Relaxed crystal structures

Sc3MoN5 (P63/mmc), relaxed in r2SCAN:
{"group": "P6_3/mmc", "cell": {"a": 3.28, "c": 22.662}, "sites": [["Sc", "2a", 0, 0, 0], ["Sc", "4f", "1/3", "2/3", 0.6146], ["Mo", "2b", 0, 0, 0.25], ["N", "2c", "1/3", "2/3", 0.25], ["N", "4e", 0, 0, 0.163], ["N", "4f", "1/3", "2/3", 0.0557]]}

Sc3MoN5 (P-1), relaxed in r2SCAN:
{"group": "P-1", "cell": {"a": 5.444, "b": 6.164, "c": 6.998, "alpha": 99.88, "beta": 82.08, "gamma": 73.4}, "sites": [["Mo", "2i", 0.1035, 0.766, 0.7644], ["Sc", "1e", 0.5, 0.5, 0], ["Sc", "1d", 0.5, 0, 0], ["Sc", "2i", 0.3329, 0.8839, 0.399], ["Sc", "2i", 0.0739, 0.3018, 0.7914], ["N", "2i", 0.7833, 0.1588, 0.892], ["N", "2i", 0.3582, 0.481, 0.7224], ["N", "2i", 0.0105, 0.775, 0.5273], ["N", "2i", 0.3654, 0.9692, 0.7058], ["N", "2i", 0.8233, 0.6688, 0.9074]]}

Sc3MoN5 (R-3m), relaxed in r2SCAN:
{"group": "R-3m", "cell": {"a": 6.268, "c": 76.097}, "sites": [["Sc", "3a", 0, 0, 0], ["Sc", "18h", 0.4964, 0.5036, 0.3006], ["Sc", "18h", 0.5, 0.5, 0.4001], ["Sc", "18h", 0.4968, 0.5032, 0.1008], ["Sc", "6c", 0, 0, 0.1999], ["Sc", "9d", 0.5, 0, 0.5], ["Mo", "6c", 0, 0, 0.3244], ["Mo", "6c", 0, 0, 0.4002], ["Mo", "6c", 0, 0, 0.1249], ["Mo", "6c", 0, 0, 0.4756], ["N", "6c", 0, 0, 0.349], ["N", "18h", 0.4975, 0.5025, 0.3501], ["N", "6c", 0, 0, 0.0497], ["N", "18h", 0.486, 0.514, 0.0513], ["N", "6c", 0, 0, 0.2494], ["N", "18h", 0.4858, 0.5142, 0.2511], ["N", "6c", 0, 0, 0.4511], ["N", "18h", 0.5032, 0.4968, 0.4501], ["N", "6c", 0, 0, 0.1497], ["N", "18h", 0.4985, 0.5015, 0.15]]}

Sc3MoN5 (C2/m), relaxed in r2SCAN:
{"group": "C2/m", "cell": {"a": 22.668, "b": 3.201, "c": 6.156, "beta": 97.8}, "sites": [["Mo", "4i", 0.0526, 0, 0.2764], ["Sc", "4i", 0.0964, 0.5, 0.8007], ["Sc", "4i", 0.1997, 0, 0.1075], ["Sc", "4i", 0.1987, 0, 0.588], ["N", "4i", 0.0071, 0.5, 0.252], ["N", "4i", 0.0981, 0, 0.0526], ["N", "4i", 0.0965, 0, 0.5475], ["N", "4i", 0.2067, 0.5, 0.3459], ["N", "4i", 0.1928, 0.5, 0.8471]]}

Sc3MoN5 (R-3m), relaxed in r2SCAN:
{"group": "R-3m", "cell": {"a": 6.441, "c": 38.795}, "sites": [["Sc", "3a", 0, 0, 0], ["Sc", "9e", 0.5, 0, 0], ["Sc", "6c", 0, 0, 0.1233], ["Sc", "18h", 0.5047, 0.4953, 0.1358], ["Mo", "6c", 0, 0, 0.2775], ["Mo", "6c", 0, 0, 0.4125], ["N", "6c", 0, 0, 0.2294], ["N", "6c", 0, 0, 0.3647], ["N", "18h", 0.8144, 0.1856, 0.0322], ["N", "18h", 0.1849, 0.8151, 0.1017], ["N", "3b", 0, 0, 0.5], ["N", "9d", 0.5, 0, 0.5]]}

Sc3MoN5 (P-1), relaxed in r2SCAN:
{"group": "P-1", "cell": {"a": 10.823, "b": 6.344, "c": 13.331, "alpha": 82.87, "beta": 101.78, "gamma": 90.3}, "sites": [["Sc", "1d", 0.5, 0, 0], ["Sc", "1e", 0.5, 0.5, 0], ["Sc", "2i", 0.2244, 0.7553, 0.9882], ["Sc", "2i", 0.0493, 0.9493, 0.2029], ["Sc", "2i", 0.0574, 0.4399, 0.2072], ["Sc", "2i", 0.3148, 0.2104, 0.1901], ["Sc", "2i", 0.7732, 0.6949, 0.1917], ["Sc", "2i", 0.19, 0.6352, 0.4018], ["Sc", "2i", 0.4392, 0.8929, 0.4043], ["Sc", "2i", 0.4373, 0.3971, 0.3967], ["Sc", "2i", 0.6819, 0.6389, 0.402], ["Sc", "2i", 0.9273, 0.9037, 0.3946], ["Sc", "2i", 0.9318, 0.3934, 0.3973], ["Mo", "2i", 0.0817, 0.2593, 0.9732], ["Mo", "2i", 0.4447, 0.7093, 0.1699], ["Mo", "2i", 0.6494, 0.184, 0.2483], ["Mo", "2i", 0.1948, 0.1166, 0.4039], ["N", "2i", 0.1191, 0.2165, 0.1182], ["N", "2i", 0.5801, 0.7243, 0.1037], ["N", "2i", 0.8621, 0.9445, 0.0956], ["N", "2i", 0.8605, 0.5016, 0.0939], ["N", "2i", 0.0853, 0.7275, 0.0912], ["N", "2i", 0.3575, 0.9495, 0.1008], ["N", "2i", 0.3574, 0.5019, 0.1005], ["N", "2i", 0.6143, 0.2242, 0.1028], ["N", "2i", 0.4925, 0.6759, 0.3124], ["N", "2i", 0.498, 0.1701, 0.2945], ["N", "2i", 0.7385, 0.9258, 0.295], ["N", "2i", 0.7405, 0.4184, 0.2981], ["N", "2i", 0.2407, 0.9415, 0.3151], ["N", "2i", 0.2393, 0.3961, 0.3096], ["N", "2i", 0.0111, 0.1694, 0.3107], ["N", "2i", 0.9914, 0.6686, 0.3017], ["N", "2i", 0.1217, 0.8984, 0.4901], ["N", "2i", 0.1274, 0.3781, 0.5052], ["N", "2i", 0.3691, 0.1316, 0.4901], ["N", "2i", 0.3775, 0.6095, 0.4918]]}

Sc3MoN5 (Pnma), relaxed in r2SCAN:
{"group": "Pnma", "cell": {"a": 5.454, "b": 7.056, "c": 12.257}, "sites": [["Sc", "4c", 0.2343, 0.25, 0.0932], ["Sc", "8d", 0.2301, 0.5387, 0.818], ["Mo", "4c", 0.2171, 0.25, 0.5835], ["N", "4c", 0.335, 0.25, 0.4442], ["N", "4c", 0.3712, 0.25, 0.9189], ["N", "4c", 0.4889, 0.25, 0.2219], ["N", "8d", 0.1637, 0.5403, 0.1543]]}

Sc3MoN5 (P2/m), relaxed in r2SCAN:
{"group": "P2/m", "cell": {"a": 5.319, "b": 3.084, "c": 53.468, "beta": 88.3}, "sites": [["Sc", "1a", 0, 0, 0], ["Sc", "1e", 0.5, 0.5, 0], ["Sc", "2n", 0.1522, 0.5, 0.0491], ["Sc", "2m", 0.6522, 0, 0.0491], ["Sc", "2m", 0.3043, 0, 0.0982], ["Sc", "2n", 0.8043, 0.5, 0.0982], ["Sc", "2m", -0.0435, 0, 0.1473], ["Sc", "2n", 0.4565, 0.5, 0.1472], ["Sc", "2n", 0.1088, 0.5, 0.1963], ["Sc", "2m", 0.6086, 0, 0.1963], ["Sc", "2m", 0.2603, 0, 0.2456], ["Sc", "2n", 0.7612, 0.5, 0.2455], ["Sc", "2m", 0.2374, 0, 0.3454], ["Mo", "2m", -0.0924, 0, 0.296], ["Mo", "2n", 0.4154, 0.5, 0.2945], ["Mo", "2n", 0.0593, 0.5, 0.3953], ["Mo", "2m", 0.5615, 0, 0.3942], ["N", "2m", 0.326, 0, 0.0247], ["N", "2n", 0.826, 0.5, 0.0247], ["N", "2m", -0.0219, 0, 0.074], ["N", "2n", 0.4781, 0.5, 0.074], ["N", "2n", 0.1302, 0.5, 0.1234], ["N", "2m", 0.6302, 0, 0.1234], ["N", "2m", 0.2823, 0, 0.1728], ["N", "2n", 0.7821, 0.5, 0.1728], ["N", "2m", -0.0652, 0, 0.2223], ["N", "2n", 0.4336, 0.5, 0.2223], ["N", "2n", 0.0838, 0.5, 0.2716], ["N", "2m", 0.5888, 0, 0.2708], ["N", "2n", 0.0827, 0.5, 0.3186], ["N", "2m", 0.563, 0, 0.3168], ["N", "2m", -0.0755, 0, 0.3716], ["N", "2n", 0.3916, 0.5, 0.3691], ["N", "2m", -0.148, 0, 0.414], ["N", "2n", 0.3689, 0.5, 0.413], ["N", "2m", 0.1588, 0, 0.4712], ["N", "2m", 0.3644, 0, 0.4708]]}

Sc3MoN5 (R-3m), relaxed in r2SCAN:
{"group": "R-3m", "cell": {"a": 6.326, "c": 78.407}, "sites": [["Sc", "3a", 0, 0, 0], ["Sc", "18h", 0.5027, 0.4973, 0.0336], ["Sc", "18h", 0.5, 0.5, 0.7331], ["Sc", "18h", 0.4975, 0.5025, 0.4326], ["Sc", "6c", 0, 0, 0.4659], ["Sc", "9d", 0.5, 0, 0.5], ["Mo", "6c", 0, 0, 0.3377], ["Mo", "6c", 0, 0, 0.7332], ["Mo", "6c", 0, 0, 0.1286], ["Mo", "6c", 0, 0, 0.8039], ["N", "6c", 0, 0, 0.6863], ["N", "18h", 0.5172, 0.4828, 0.682], ["N", "6c", 0, 0, 0.3836], ["N", "18h", 0.4857, 0.5143, 0.3848], ["N", "6c", 0, 0, 0.0827], ["N", "18h", 0.5143, 0.4857, 0.0815], ["N", "6c", 0, 0, 0.78], ["N", "18h", 0.483, 0.517, 0.7842], ["N", "6c", 0, 0, 0.1525], ["N", "18h", 0.5171, 0.4829, 0.1483]]}

Sc2MoN4 (P63mc), relaxed in r2SCAN:
{"group": "P6_3mc", "cell": {"a": 6.304, "c": 10.226}, "sites": [["Sc", "6c", 0.8303, 0.1697, 0], ["Sc", "2b", "1/3", "2/3", 0.225], ["Mo", "2a", 0, 0, 0.2206], ["Mo", "2b", "1/3", "2/3", 0.8171], ["N", "2b", "1/3", "2/3", 0.6338], ["N", "6c", 0.1499, 0.8501, 0.1371], ["N", "6c", 0.5028, 0.4972, 0.3772], ["N", "2a", 0, 0, 0.401]]}

Sc3MoN5 (P1), relaxed in r2SCAN:
{"group": "P1", "cell": {"a": 4.241, "b": 5.498, "c": 5.564, "alpha": 82.19, "beta": 67.82, "gamma": 67.57}, "sites": [["Mo", "1a", 0.271, 0.186, 0.372], ["Sc", "1a", 0.7862, 0.8359, 0.6411], ["Sc", "1a", 0.3857, 0.4316, 0.8364], ["Sc", "1a", 0.6037, 0.6096, 0.2253], ["N", "1a", 0.4851, 0.0409, 0.0567], ["N", "1a", 0.6633, 0.2271, 0.4552], ["N", "1a", 0.3065, 0.8494, 0.5783], ["N", "1a", 0.8538, 0.4885, 0.8388], ["N", "1a", 0.1122, 0.5537, 0.2566]]}

Sc3MoN5 (C2/m), relaxed in r2SCAN:
{"group": "C2/m", "cell": {"a": 28.06, "b": 6.317, "c": 10.854, "beta": 112.84}, "sites": [["Sc", "4f", 0.25, 0.25, 0.5], ["Sc", "4i", 0.2553, 0.5, 0.2334], ["Sc", "8j", 0.1478, 0.2498, 0.9016], ["Sc", "4i", 0.153, 0, 0.1635], ["Sc", "4i", 0.1534, 0.5, 0.631], ["Sc", "4i", 0.0539, 0.5, 0.8931], ["Sc", "8j", 0.0511, 0.2459, 0.1318], ["Sc", "4i", 0.0497, 0.5, 0.3773], ["Sc", "8j", 0.0494, 0.2382, 0.6241], ["Mo", "4i", 0.2634, 0, 0.102], ["Mo", "4i", 0.1647, 0.5, 0.3169], ["Mo", "4i", 0.1249, 0, 0.46], ["Mo", "4i", 0.0455, 0, 0.8641], ["N", "4i", 0.1912, 0, 0.0289], ["N", "4i", 0.1977, 0.5, 0.5016], ["N", "8j", 0.2026, 0.2773, 0.7904], ["N", "4i", 0.2044, 0.5, 0.0168], ["N", "8j", 0.1998, 0.2774, 0.2829], ["N", "4i", 0.1974, 0, 0.5348], ["N", "4i", 0.092, 0.5, 0.2552], ["N", "4i", 0.1018, 0, 0.2741], ["N", "8j", 0.101, 0.2503, 0.5132], ["N", "8j", 0.0956, 0.2246, 0.0089], ["N", "4i", 0.0933, 0, 0.7769], ["N", "4i", 0.1005, 0.5, 0.7666], ["N", "2a", 0, 0, 0], ["N", "2b", 0, 0.5, 0], ["N", "2c", 0, 0, 0.5], ["N", "2d", 0, 0.5, 0.5], ["N", "8j", 0.0055, 0.2427, 0.7662]]}

Sc3MoN5 (C2/m), relaxed in r2SCAN:
{"group": "C2/m", "cell": {"a": 42.352, "b": 3.105, "c": 6.252, "beta": 93.37}, "sites": [["Sc", "4i", 0.0627, 0, 0.2682], ["Sc", "4i", 0.1693, 0, 0.3463], ["Sc", "4i", 0.17, 0, 0.841], ["Sc", "4i", 0.2766, 0, 0.386], ["Sc", "4i", 0.2769, 0, 0.8853], ["Sc", "4i", 0.3827, 0, 0.9299], ["Mo", "4i", 0.0687, 0, 0.7694], ["Mo", "4i", 0.3871, 0, 0.4213], ["N", "4i", 0.0064, 0, 0.2504], ["N", "4i", 0.02, 0, 0.7544], ["N", "4i", 0.1154, 0, 0.3253], ["N", "4i", 0.1184, 0, 0.8215], ["N", "4i", 0.2232, 0, 0.3648], ["N", "4i", 0.223, 0, 0.8636], ["N", "4i", 0.3302, 0, 0.9049], ["N", "4i", 0.3313, 0, 0.4087], ["N", "4i", 0.4339, 0, 0.9762], ["N", "4i", 0.4355, 0, 0.4813]]}

Sc3MoN5 (P-1), no spin, relaxed in r2SCAN:
{"group": "P-1", "cell": {"a": 6.212, "b": 6.263, "c": 21.216, "alpha": 93.32, "beta": 94.2, "gamma": 90}, "sites": [["Sc", "2i", 0.0311, 0.2751, 0.1255], ["Sc", "2i", 0.5307, 0.2696, 0.1249], ["Sc", "2i", 0.0834, 0.347, 0.3372], ["Sc", "2i", 0.5852, 0.3461, 0.3392], ["Sc", "2i", 0.0843, 0.8393, 0.3384], ["Sc", "2i", 0.5854, 0.843, 0.3403], ["Sc", "2i", 0.3613, 0.6142, 0.4466], ["Sc", "2i", 0.8621, 0.6141, 0.4465], ["Sc", "2i", 0.3607, 0.1148, 0.446], ["Sc", "2i", 0.8623, 0.1147, 0.446], ["Sc", "2i", 0.3072, 0.0734, 0.2345], ["Sc", "2i", 0.8091, 0.0682, 0.2329], ["Mo", "2i", 0.0561, 0.7735, 0.1372], ["Mo", "2i", 0.5116, 0.7756, 0.1371], ["Mo", "2i", 0.327, 0.5785, 0.2264], ["Mo", "2i", 0.7852, 0.5795, 0.2253], ["N", "2i", 0.004, 0.2539, 0.0126], ["N", "2i", 0.5037, 0.2504, 0.0131], ["N", "2i", 0.0204, 0.7568, 0.0404], ["N", "2i", 0.4981, 0.7563, 0.0396], ["N", "2i", 0.0567, 0.3306, 0.2304], ["N", "2i", 0.5582, 0.3218, 0.2313], ["N", "2i", 0.0615, 0.812, 0.2361], ["N", "2i", 0.5557, 0.8317, 0.2369], ["N", "2i", 0.1117, 0.3654, 0.4464], ["N", "2i", 0.6116, 0.3645, 0.4467], ["N", "2i", 0.1116, 0.8634, 0.4461], ["N", "2i", 0.6115, 0.8642, 0.4461], ["N", "2i", 0.3337, 0.096, 0.3397], ["N", "2i", 0.8358, 0.0949, 0.3396], ["N", "2i", 0.3372, 0.5916, 0.3376], ["N", "2i", 0.8319, 0.5919, 0.3381], ["N", "2i", 0.2828, 0.0354, 0.1315], ["N", "2i", 0.7823, 0.0229, 0.132], ["N", "2i", 0.2857, 0.515, 0.1286], ["N", "2i", 0.7784, 0.5319, 0.1305]]}
